Relaxed structures: P4/nmm LaOBr(001) on R-3m Bi2Se3(0001)

5 cells of LaOBr(001) on 6 of Bi2Se3(0001), with [100] along [1-210]; the film is strained by +4.0% and +0.1% in the plane and −2.6% along its normal. The learned potential PET-MAD placed the film on the substrate, for up to three pairs of terminations. DFT then relaxed up to 6 Å on each side of the interface, with the rest of the substrate held and the rest of the film rigid, and the same atoms of each slab alone.

The interface (36 Bi, 30 Br, 30 La, 30 O and 54 Se atoms), relaxed in r2SCAN+rVV10:
180
Lattice="4.1476 0 0 0 21.5513 0 0 0 64" pbc="T T F"
Se 0.008 0.007 7.312
Se 2.082 3.599 7.312
Se 0.008 7.19 7.312
Se 2.082 10.782 7.312
Se 0.008 14.374 7.312
Se 2.082 17.966 7.312
Bi 2.08 1.204 8.851
Bi 0.006 4.795 8.851
Bi 2.08 8.387 8.851
Bi 0.006 11.979 8.851
Bi 2.08 15.571 8.851
Bi 0.006 19.163 8.851
Se 0.005 2.398 10.787
Se 2.079 5.99 10.787
Se 0.005 9.582 10.787
Se 2.079 13.174 10.787
Se 0.005 16.766 10.787
Se 2.079 20.358 10.787
Bi 0 0 12.707
Bi 2.074 3.592 12.707
Bi 0 7.184 12.707
Bi 2.074 10.776 12.707
Bi 0 14.368 12.707
Bi 2.074 17.959 12.707
Se 2.074 1.197 14.265
Se 0 4.789 14.265
Se 2.074 8.381 14.265
Se 0 11.973 14.265
Se 2.074 15.565 14.265
Se 0 19.157 14.265
Se 0 2.395 17.012
Se 2.074 5.987 17.012
Se 0 9.578 17.012
Se 2.074 13.17 17.012
Se 0 16.762 17.012
Se 2.074 20.354 17.012
Bi 0 0 18.571
Bi 2.074 3.592 18.571
Bi 0 7.184 18.571
Bi 2.074 10.776 18.571
Bi 0 14.368 18.571
Bi 2.074 17.959 18.571
Se 2.074 1.197 20.506
Se 0 4.789 20.506
Se 2.074 8.381 20.506
Se 0 11.973 20.506
Se 2.074 15.565 20.506
Se 0 19.157 20.506
Bi 0 2.395 22.442
Bi 2.074 5.987 22.442
Bi 0 9.578 22.442
Bi 2.074 13.17 22.442
Bi 0 16.762 22.442
Bi 2.074 20.354 22.442
Se 0 0 24
Se 2.074 3.592 24
Se 0 7.184 24
Se 2.074 10.776 24
Se 0 14.368 24
Se 2.074 17.959 24
Se 2.074 1.197 26.747
Se 0 4.789 26.747
Se 2.074 8.381 26.747
Se 0 11.973 26.747
Se 2.074 15.565 26.747
Se 0 19.157 26.747
Bi 0 2.395 28.306
Bi 2.074 5.987 28.306
Bi 0 9.578 28.306
Bi 2.074 13.17 28.306
Bi 0 16.762 28.306
Bi 2.074 20.354 28.306
Se 0.015 0.012 30.197
Se 2.058 3.606 30.224
Se 0.014 14.359 30.246
Se 2.056 17.956 30.198
Se 0.008 7.19 30.271
Se 2.06 10.771 30.277
Bi 2.075 1.191 32.126
Bi 4.139 19.16 32.096
Bi 4.142 4.769 32.171
Bi 2.067 8.372 32.221
Bi 4.139 11.982 32.199
Bi 2.078 15.584 32.162
Se 2.035 20.346 33.632
Se 0.032 2.346 33.696
Se 2.043 5.94 33.736
Se 2.045 13.228 33.73
Se 0.032 16.813 33.691
Se 0.014 9.588 33.774
Br 2.803 3.19 36.893
Br 2.901 7.497 36.893
Br 2.904 11.737 36.897
Br 2.8 16.05 36.9
Br 2.957 20.399 36.951
La 0.802 1.012 38.444
La 0.798 5.321 38.428
La 0.804 9.619 38.424
La 0.797 13.919 38.431
La 0.801 18.231 38.445
O 2.876 1.013 39.586
O 0.791 3.163 39.584
O 2.871 5.319 39.58
O 0.804 7.467 39.58
O 2.879 9.619 39.587
O 0.805 11.773 39.581
O 2.871 13.921 39.581
O 0.79 16.078 39.585
O 2.876 18.23 39.586
O 0.813 20.397 39.594
La 2.871 3.167 40.741
La 2.876 7.471 40.737
La 2.876 11.768 40.737
La 2.87 16.075 40.741
La 2.88 20.397 40.739
Br 0.801 1 42.198
Br 0.801 5.31 42.198
Br 0.801 9.62 42.198
Br 0.801 13.931 42.198
Br 0.801 18.241 42.198
Br 2.875 3.155 44.156
Br 2.875 7.465 44.156
Br 2.875 11.776 44.156
Br 2.875 16.086 44.156
Br 2.875 20.396 44.156
La 0.801 1 45.624
La 0.801 5.31 45.624
La 0.801 9.621 45.624
La 0.801 13.931 45.624
La 0.801 18.241 45.624
O 2.874 1 46.781
O 0.801 3.155 46.782
O 2.874 5.31 46.781
O 0.801 7.465 46.782
O 2.874 9.621 46.781
O 0.801 11.776 46.782
O 2.874 13.931 46.781
O 0.801 16.086 46.782
O 2.874 18.241 46.781
O 0.801 20.396 46.782
La 2.874 3.155 47.939
La 2.874 7.466 47.939
La 2.874 11.776 47.939
La 2.874 16.086 47.939
La 2.874 20.396 47.939
Br 0.801 1 49.407
Br 0.801 5.31 49.407
Br 0.801 9.62 49.407
Br 0.801 13.931 49.407
Br 0.801 18.241 49.407
Br 2.875 3.155 51.364
Br 2.875 7.465 51.364
Br 2.875 11.776 51.364
Br 2.875 16.086 51.364
Br 2.875 20.396 51.364
La 0.8 1.002 52.825
La 0.8 5.312 52.825
La 0.8 9.623 52.825
La 0.8 13.933 52.825
La 0.8 18.243 52.825
O 2.88 1.002 53.985
O 0.804 3.154 53.99
O 2.88 5.312 53.985
O 0.804 7.465 53.99
O 2.88 9.622 53.985
O 0.804 11.775 53.99
O 2.88 13.932 53.985
O 0.804 16.085 53.99
O 2.88 18.243 53.985
O 0.804 20.395 53.99
La 2.877 3.153 55.144
La 2.877 7.463 55.144
La 2.877 11.774 55.144
La 2.877 16.084 55.144
La 2.877 20.394 55.144
Br 0.798 1.001 56.7
Br 0.798 5.311 56.7
Br 0.798 9.621 56.7
Br 0.798 13.931 56.7
Br 0.798 18.242 56.7

The strained slab of P4/nmm LaOBr(001) alone (30 Br, 30 La and 30 O atoms), relaxed in r2SCAN+rVV10:
90
Lattice="4.1476 0 0 0 21.5513 0 0 0 33.6" pbc="T T F"
Br 2.871 3.154 6.893
Br 2.872 7.465 6.893
Br 2.871 11.776 6.892
Br 2.871 16.085 6.892
Br 2.871 20.395 6.893
La 0.798 1 8.448
La 0.797 5.311 8.448
La 0.798 9.622 8.448
La 0.798 13.932 8.448
La 0.798 18.241 8.448
O 2.873 1 9.6
O 0.798 3.156 9.6
O 2.873 5.31 9.6
O 0.799 7.466 9.601
O 2.873 9.621 9.6
O 0.799 11.776 9.6
O 2.873 13.931 9.6
O 0.798 16.086 9.6
O 2.873 18.241 9.6
O 0.799 20.397 9.601
La 2.872 3.156 10.755
La 2.873 7.467 10.755
La 2.873 11.777 10.755
La 2.873 16.087 10.755
La 2.872 20.398 10.755
Br 0.799 1 12.219
Br 0.799 5.311 12.219
Br 0.799 9.621 12.219
Br 0.799 13.931 12.219
Br 0.799 18.241 12.219
Br 2.873 3.156 14.177
Br 2.873 7.466 14.177
Br 2.873 11.776 14.177
Br 2.873 16.086 14.177
Br 2.873 20.397 14.177
La 0.799 1.001 15.645
La 0.799 5.311 15.645
La 0.799 9.621 15.645
La 0.799 13.931 15.645
La 0.799 18.242 15.645
O 2.873 1 16.802
O 0.799 3.155 16.803
O 2.873 5.311 16.802
O 0.799 7.466 16.803
O 2.873 9.621 16.802
O 0.799 11.776 16.803
O 2.873 13.931 16.802
O 0.799 16.086 16.803
O 2.873 18.242 16.802
O 0.799 20.397 16.803
La 2.873 3.156 17.96
La 2.873 7.466 17.96
La 2.873 11.776 17.96
La 2.873 16.087 17.96
La 2.873 20.397 17.96
Br 0.799 1 19.428
Br 0.799 5.311 19.428
Br 0.799 9.621 19.428
Br 0.799 13.931 19.428
Br 0.799 18.241 19.428
Br 2.873 3.156 21.385
Br 2.873 7.466 21.385
Br 2.873 11.776 21.385
Br 2.873 16.086 21.385
Br 2.873 20.397 21.385
La 0.799 1.002 22.846
La 0.799 5.313 22.846
La 0.799 9.623 22.846
La 0.799 13.933 22.846
La 0.799 18.244 22.846
O 2.879 1.002 24.006
O 0.803 3.155 24.011
O 2.879 5.312 24.006
O 0.803 7.465 24.011
O 2.879 9.623 24.006
O 0.803 11.775 24.011
O 2.879 13.933 24.006
O 0.803 16.086 24.011
O 2.879 18.243 24.006
O 0.803 20.396 24.011
La 2.876 3.154 25.165
La 2.876 7.464 25.165
La 2.876 11.774 25.165
La 2.876 16.084 25.165
La 2.876 20.395 25.165
Br 0.796 1.001 26.721
Br 0.796 5.311 26.721
Br 0.796 9.622 26.721
Br 0.796 13.932 26.721
Br 0.796 18.242 26.721
